Relaxed structures from a DFT study of gaseous ReOBr; name: bromooxorhenium

They can include metastable forms and fragments. An ion may have rearranged or come apart. Learned potentials proposed many of the starting structures.

The neutral form of ReOBr (1 Br, 1 O and 1 Re atoms, triplet), relaxed in ωB97X-D3(BJ):
3
pbc="F F F"
Re -0.507 0.215 -0.194
O -0.584 1.095 1.206
Br 1.092 -1.31 -1.012

The cation of ReOBr (1 Br, 1 O and 1 Re atoms, charge +1, quartet), relaxed in ωB97X-D3(BJ):
3
pbc="F F F"
Re -0.521 0.19 -0.211
O -0.568 1.084 1.172
Br 1.089 -1.273 -0.962

The anion of ReOBr (1 Br, 1 O and 1 Re atoms, charge -1, doublet), relaxed in ωB97X-D3(BJ):
3
pbc="F F F"
Re 0.147 -0.203 0.135
O 1.082 -1.611 0.192
Br -1.229 1.813 -0.327
